Relaxed structures: amorphous Al36Hf36Si28 oxide

A learned potential made each cell by melting and quenching, and DFT then relaxed it at 0 K.

A cell of the glass, with its volume free (Al14Hf13O67Si10), relaxed in r2SCAN+rVV10:
104
Lattice="10.6286 0 0 0 10.6286 0 0 0 10.6286" pbc="T T T"
O 5.698 0.032 0.045
Al 10.243 3.402 0.031
Al 7.664 0.167 0.306
O 3.02 2.656 0.535
Al 4.694 3.263 0.515
O 9.47 10.386 0.639
O 7.591 1.966 0.745
O 0.765 8.226 0.737
O 5.078 4.986 0.808
Si 1.47 6.755 0.8
O 1.935 10.62 0.992
O 3.11 6.71 1.069
O 8.571 6.852 1.173
Si 5.366 10.252 1.609
O 0.607 5.762 1.679
O 9.821 3.393 1.827
Si 8.201 2.823 1.929
O 5.23 8.675 2.022
Hf 0.14 9.802 2.002
O 6.953 10.455 2.103
O 4.221 0.457 2.205
Hf 2.578 1.546 2.239
O 4.928 3.03 2.271
Hf 7.256 8.031 2.299
O 7.574 4.276 2.355
Hf 9.513 5.594 2.637
Al 5.759 4.664 2.67
O 6.119 6.475 2.672
O 0.679 0.968 2.879
O 8.494 1.845 3.202
O 3.994 5.287 3.34
Hf 4.281 7.236 3.313
O 0.109 8.089 3.319
O 9.134 9.881 3.318
O 1.84 3.199 3.39
O 2.843 8.563 3.51
Al 7.721 0.274 3.708
O 8.447 6.955 3.705
Hf 10.518 2.6 3.964
O 3.266 1.422 4.224
O 10.591 4.894 4.177
O 7.02 9.088 4.19
Hf 3.781 3.492 4.316
Al 1.443 8.282 4.399
O 5.826 3.839 4.483
Hf 9.106 8.477 4.841
O 6.969 0.993 5.21
O 8.574 3.332 5.239
O 5.058 7.316 5.214
O 10.165 1.131 5.301
Al 6.872 2.798 5.394
O 1.59 6.819 5.377
Al 1.275 4.898 5.544
O 0.476 9.363 5.475
Si 3.441 0.849 5.726
O 4.337 10.156 5.738
O 2.97 4.458 5.798
Hf 6.088 9.331 6.048
O 0.343 3.43 6.065
Si 0.433 0.193 6.27
O 4.221 2.171 6.303
O 8.263 9.669 6.288
O 1.983 0.634 6.406
O 7.282 7.211 6.447
O 9.88 7.222 6.389
Si 9.441 3.604 6.59
Si 5.699 6.737 6.617
Si 0.835 7.085 6.817
O 5.499 5.251 7.145
O 6.609 2.818 7.176
Hf 8.028 0.755 7.333
O 8.849 4.965 7.282
O 1.043 5.554 7.364
O 10.182 0.249 7.646
Al 8.608 6.713 7.585
O 5.22 8 7.565
Hf 4.444 3.612 7.695
O 8.994 2.615 7.797
O 1.376 8.168 7.794
O 6.289 10.317 7.834
O 2.576 3.448 8.306
Hf 7.463 4.075 8.733
Al 1.895 5.084 8.897
O 7.48 6.16 8.972
O 9.47 7.668 8.994
O 2.732 0.995 9.212
O 8.299 0.492 9.28
O 3.61 5.477 9.291
Al 0.552 8.121 9.373
Hf 5.395 9.051 9.36
Al 10.086 0.368 9.521
O 5.487 3.311 9.473
O 0.842 9.859 9.524
Al 1.947 2.495 9.686
O 1.305 6.547 9.808
O 3.469 9.2 9.829
Si 2.343 10.329 10.037
O 0.236 1.844 10.084
O 1.073 4.098 10.097
O 8.745 4.059 10.148
Al 8.167 7.3 10.161
O 5.324 7.284 10.252
Si 4.284 6.143 10.605
O 7.32 8.806 10.616

A cell of the glass, with its volume free (Al14Hf13O67Si10), relaxed in r2SCAN+rVV10:
104
Lattice="10.8727 0 0 0 10.8727 0 0 0 10.8727" pbc="T T T"
O 2.047 8.249 0.096
O 10.474 10.867 0.251
O 9.287 6.16 0.426
Al 10.827 1.681 0.519
Hf 4.971 4.972 0.503
Hf 7.29 7.347 0.527
Hf 8.637 4.092 0.569
O 6.974 5.271 0.682
Al 6.138 10.211 0.726
O 5.272 6.983 1.126
O 4.935 2.672 1.167
O 5.077 0.13 1.919
O 10.281 4.57 1.854
Hf 1.751 8.794 1.925
O 6.841 8.999 1.902
O 8.048 3.051 2.106
O 0.206 2.204 2.226
Al 9.908 6.326 2.15
O 1.457 10.652 2.154
Si 4.97 1.637 2.429
O 8.279 7.038 2.371
O 0.317 7.545 2.402
O 4.043 5.303 2.505
Al 4.638 6.982 2.722
Si 10.823 3.621 3.081
O 3.489 8.292 3.099
Al 0.612 0.795 3.293
O 3.643 2.153 3.28
O 6.192 1.871 3.517
O 9.866 0.263 3.553
O 1.368 4.241 3.567
Hf 7.521 8.241 3.686
Al 7.897 3.145 3.831
Hf 3.271 4.004 3.821
O 10.053 6.067 3.938
O 5.792 7.142 4.012
O 9.706 3.471 4.26
O 9.559 8.647 4.345
O 3.299 10.703 4.319
Al 0.138 7.553 4.379
O 1.465 8.769 4.377
O 7.478 4.708 4.543
Si 3.027 9.153 4.506
O 7.675 10.197 4.541
O 1.213 1.522 4.706
Si 9.357 10.225 4.731
Al 6.632 0.728 4.783
O 4.789 4.844 5.109
Al 2.824 1.313 5.187
Al 6.295 5.868 5.224
O 7.758 1.974 5.363
O 7.817 7.014 5.419
Hf 9.365 5.305 5.629
O 3.317 2.995 5.718
O 5.423 0.176 5.816
O 0.451 6.713 5.909
O 3.823 8.839 5.909
O 9.855 10.508 6.203
Si 4.041 4.269 6.516
Si 4.326 10.25 6.648
O 2.96 5.451 6.697
O 3.079 0.479 6.849
O 10.667 4.383 6.913
Si 7.851 2.417 6.95
O 7.684 4.018 6.985
O 6.116 6.409 7.101
Al 7.688 7.385 7.177
O 9.2 6.541 7.418
O 9.339 2.115 7.516
Hf 1.196 5.804 7.505
Al 10.115 0.52 7.636
O 5.058 3.892 7.647
O 7.051 8.905 7.666
O 6.916 1.418 7.817
O 4.856 9.88 8.12
O 0.674 1.318 8.237
O 1.835 3.762 8.348
Al 2.302 0.69 8.463
Hf 6.666 4.833 8.649
O 0.671 7.637 8.721
O 3.27 7.677 8.676
Hf 5.267 7.77 8.682
Hf 10.57 3.345 8.757
O 9.106 10.529 8.814
Hf 6.838 10.573 8.827
O 1.997 9.993 9.044
O 8.661 4.523 9.316
O 0.214 5.267 9.342
O 7.475 6.844 9.259
Si 1.992 8.424 9.342
O 3.359 1.893 9.444
Hf 9.678 6.694 9.4
O 5.142 5.973 9.611
Si 2.42 3.262 9.759
O 6.004 3.492 10.002
O 5.553 0.49 10.228
Al 4.988 2.102 10.314
O 6.044 8.837 10.273
Si 9.243 10.137 10.426
O 9.57 2.533 10.506
O 1.132 2.636 10.505
O 9.173 8.512 10.534
O 3.239 4.261 10.66
O 7.763 10.684 10.845

A cell of the glass, with its volume free (Al14Hf13O67Si10), relaxed in r2SCAN+rVV10:
104
Lattice="10.7228 0 0 0 10.7228 0 0 0 10.7228" pbc="T T T"
Si 2.646 3.913 0.036
O 6.675 5.71 0.446
O 9.124 2.72 0.546
Si 8.207 9.362 0.469
O 7.604 0.203 0.591
Hf 10.16 4.516 0.663
Hf 3.843 9.896 0.657
Al 1.739 7.297 0.809
O 4.081 4.206 0.874
O 1.371 9.113 0.926
Hf 4.71 2.235 0.973
Al 4.902 5.824 1.012
O 6.489 2.803 1.106
O 1.407 3.819 1.093
O 9.675 9.272 1.067
O 7.347 8.233 1.178
Al 7.859 1.816 1.358
O 3.096 6.284 1.585
O 8.915 5.624 1.862
Al 7.394 6.645 1.915
O 4.479 8.773 2.019
O 4.306 0.685 2.126
O 0.061 1.083 2.287
Al 0.917 2.609 2.458
O 5.655 6.522 2.542
Hf 0.157 9.891 2.549
O 0.944 6.627 2.624
O 10.476 3.922 2.779
O 7.982 1.824 3.085
Si 2.444 6.082 3.115
O 2.128 10.119 3.143
O 2.457 2.191 3.215
Al 4.912 7.975 3.479
Al 3.357 0.568 3.63
O 8.315 7.079 3.624
Hf 9.929 5.686 3.663
O 8.612 9.676 3.769
O 2.419 4.725 3.935
O 3.18 7.316 3.945
Al 8.065 0.502 4.234
O 6.018 4.23 4.306
O 0.382 8.897 4.36
Al 2.305 8.862 4.429
Si 7.882 8.365 4.509
O 6.276 8.509 4.537
O 4.012 9.59 4.614
Hf 7.668 3.134 4.698
O 8.893 4.561 4.897
O 6.553 0.739 5.001
O 3.852 1.32 5.18
Hf 2.49 2.906 5.174
O 0.949 1.536 5.314
O 9 1.532 5.344
O 0.174 6.542 5.47
Si 5.516 4.38 5.834
O 8.497 8.291 6.028
Hf 5.203 10.524 6.022
O 0.95 4.016 6.077
Si 10.371 1.27 6.192
O 4.008 3.855 6.158
O 2.001 8.589 6.164
Hf 10.608 8.581 6.405
O 6.63 3.276 6.485
Si 1.007 5.583 6.464
O 10.277 10.47 6.72
O 5.495 5.682 6.771
O 2.487 5.967 6.898
O 6.538 9.481 7.439
O 3.435 10.371 7.423
O 10.196 2.267 7.491
Si 2.666 8.959 7.588
O 5.419 1.109 7.727
O 2.187 2.509 7.684
Al 0.725 3.524 7.939
O 0.196 5.364 7.888
Al 7.871 8.226 7.918
Hf 3.94 5.11 8.001
O 3.845 7.881 7.985
O 9.673 7.758 8.103
Al 6.372 2.802 8.206
O 1.284 8.877 8.465
Hf 3.51 1.436 8.653
O 4.683 3.283 8.693
O 7.104 6.873 8.703
O 7.612 1.583 8.838
O 7.115 4.17 8.998
Al 10.285 6.465 9.118
Hf 6.486 10.615 9.146
Hf 9.539 1.864 9.443
O 2.466 4.775 9.439
Si 4.337 7.759 9.525
O 8.045 9.298 9.518
O 0.06 3.457 9.595
Si 7.358 5.593 9.648
O 10.502 0.275 9.79
O 4.68 6.213 9.808
O 2.589 10.702 9.888
O 8.993 5.596 9.95
O 5.224 9.047 9.963
Al 1.06 9.868 9.98
O 4.996 0.794 10.302
O 2.956 2.347 10.483
O 3.044 8.031 10.454
O 0.527 6.4 10.607
